Relaxed point defects in TaNb2W2 (Cmcm)

Each is one defect in a periodic cell, named by the atoms that it adds and removes. Nearby atoms may have rearranged, and its site needn't be the most stable one. Unless it was free, the lattice is the bulk crystal's, which may come from another functional.

Tb in place of one Ta atom (Nb24Ta11TbW24), relaxed in r2SCAN:
60
Lattice="-9.7071 0 0 3.2357 0 9.198 8.0893 11.445 0" pbc="T T T"
W -8.05 1.088 1.148
Ta -6.439 3.37 1.15
Nb 1.652 5.856 1.147
W 3.241 8.032 1.149
W -4.849 1.119 1.151
W -1.651 1.081 1.156
Ta -3.258 3.367 1.153
Tb 0.006 3.466 1.152
Nb -4.85 5.778 1.151
Nb -1.649 5.852 1.153
W -3.233 8.035 1.152
W 0.002 8.054 1.152
Nb -1.612 10.305 1.152
Nb 1.624 10.299 1.151
Nb 4.855 10.293 1.151
Nb 3.239 5.673 3.443
Nb -6.466 1.133 3.452
Nb -3.23 1.127 3.454
Nb 0.004 1.136 3.459
W -4.849 3.403 3.452
W -1.653 3.413 3.512
W 1.662 3.415 3.513
Nb -3.232 5.668 3.456
Nb 0.004 5.689 3.49
Ta -1.615 8.073 3.459
Ta 1.623 8.075 3.456
Ta 4.855 8.058 3.456
W 0.004 10.319 3.456
W 3.242 10.312 3.454
W 6.477 10.31 3.456
W -4.85 1.117 5.743
Ta 3.245 3.379 5.742
Nb 4.859 5.787 5.737
W 3.24 8.04 5.749
Nb 4.858 10.297 5.749
Nb 8.092 10.303 5.748
W -1.612 1.116 5.757
W 1.622 1.118 5.752
Ta -3.229 3.377 5.75
Ta 0.002 3.378 5.759
Nb -1.613 5.789 5.763
Nb 1.621 5.794 5.75
W 0.004 8.042 5.751
W 6.476 8.039 5.75
Nb 1.622 10.307 5.753
Nb -3.231 1.132 8.046
Nb 3.24 1.137 8.044
W -1.614 3.402 8.049
W 1.582 3.414 7.988
W 4.897 3.415 7.987
Nb 3.24 5.69 8.01
Nb 6.475 5.671 8.046
Ta 1.619 8.075 8.043
Ta 4.858 8.072 8.042
Ta 8.091 8.06 8.044
W 3.24 10.319 8.042
W 6.477 10.312 8.045
W 9.712 10.311 8.047
Nb 0.004 1.128 8.051
Nb 0.004 5.671 8.055

Tb in place of one Nb atom (Nb23Ta12TbW24), relaxed in r2SCAN:
60
Lattice="-9.7071 0 0 3.2357 0 9.198 8.0893 11.445 0" pbc="T T T"
W 3.279 8.122 1.15
W -8.085 1.123 1.152
W -4.847 1.13 1.152
W -1.616 1.129 1.152
Ta -6.43 3.331 1.15
Ta -0.026 3.322 1.154
Ta -3.23 3.381 1.151
Nb -4.842 5.791 1.15
Nb -1.621 5.785 1.151
Tb 1.62 5.768 1.151
W -3.233 8.042 1.151
W -0.038 8.111 1.152
Nb -1.618 10.312 1.15
Nb 1.62 10.324 1.151
Nb 4.862 10.32 1.151
Nb -3.235 5.668 3.447
Nb -6.464 1.139 3.462
Nb -3.23 1.147 3.458
Nb 0.003 1.134 3.46
W -4.846 3.408 3.454
W -1.615 3.402 3.457
W 1.623 3.395 3.46
Nb -0.027 5.649 3.515
Nb 3.277 5.654 3.506
Ta -1.616 8.073 3.456
Ta 1.62 8.087 3.454
Ta 4.856 8.078 3.453
W 0.006 10.322 3.461
W 3.241 10.328 3.458
W 6.476 10.317 3.457
W 1.621 1.127 5.748
Ta -3.23 3.375 5.743
Nb -1.614 5.782 5.75
Nb 1.618 5.777 5.745
W 3.24 8.04 5.749
W 6.475 8.043 5.746
Nb 1.621 10.304 5.748
W -4.849 1.128 5.754
W -1.615 1.127 5.75
Ta 0.006 3.375 5.758
Ta 3.242 3.374 5.751
Nb 4.862 5.781 5.755
W 0.004 8.042 5.755
Nb 4.858 10.307 5.75
Nb 8.093 10.31 5.751
Nb -3.23 1.14 8.04
Nb 0.006 1.147 8.043
Nb 3.237 1.133 8.042
W -1.611 3.408 8.045
W 1.62 3.403 8.048
W 4.858 3.396 8.041
Nb 3.203 5.653 7.992
Nb 6.509 5.652 7.989
Ta 1.619 8.071 8.046
Ta 4.853 8.088 8.046
Ta 8.092 8.08 8.044
W 3.24 10.322 8.039
W 6.475 10.33 8.04
W 9.71 10.316 8.043
Nb 0.006 5.667 8.053

Tb in place of one W atom (Nb24Ta12TbW23), relaxed in r2SCAN:
60
Lattice="-9.7071 0 0 3.2357 0 9.198 8.0893 11.445 0" pbc="T T T"
W -4.836 1.136 1.15
Ta -6.41 3.455 1.148
Nb 1.673 10.228 1.148
Tb -8.087 1.082 1.152
W -1.628 1.133 1.154
Ta -3.231 3.4 1.152
Ta -0.055 3.449 1.154
Nb -4.841 5.804 1.152
Nb -1.623 5.8 1.151
Nb 1.619 5.785 1.151
W -3.233 8.031 1.151
W 0.006 8.017 1.15
W 3.241 8.033 1.153
Nb -1.661 10.225 1.154
Nb 4.858 10.304 1.152
W 1.621 3.414 3.449
Nb -6.417 1.143 3.509
Nb -3.232 1.148 3.45
Nb -0.044 1.145 3.509
W -4.847 3.432 3.45
W -1.616 3.427 3.455
Nb -3.234 5.672 3.46
Nb 0.004 5.669 3.458
Nb 3.245 5.674 3.457
Ta -1.615 8.057 3.463
Ta 1.623 8.055 3.459
Ta 4.858 8.071 3.46
W 0.005 10.305 3.457
W 3.243 10.311 3.456
W 6.476 10.31 3.455
W -4.849 1.136 5.746
Ta -3.231 3.398 5.741
Ta 3.241 3.395 5.749
Nb 1.623 5.78 5.743
W 0.004 8.036 5.742
Nb 1.623 10.292 5.749
Nb 4.859 10.298 5.741
W -1.615 1.138 5.752
W 1.62 1.133 5.753
Ta 0.005 3.397 5.76
Nb -1.612 5.791 5.751
Nb 4.858 5.781 5.757
W 3.241 8.031 5.757
W 6.476 8.03 5.753
Nb 8.092 10.299 5.76
Nb -3.185 1.148 7.993
Nb 3.189 1.143 7.991
W -1.613 3.435 8.048
W 1.617 3.426 8.047
W 4.858 3.413 8.05
Nb 0.003 5.673 8.04
Nb 3.237 5.666 8.041
Nb 6.479 5.677 8.044
Ta 1.619 8.054 8.039
Ta 4.857 8.056 8.04
Ta 8.093 8.072 8.041
W 3.243 10.305 8.041
W 6.476 10.314 8.045
W 9.711 10.309 8.046
Nb 0.005 1.148 8.051
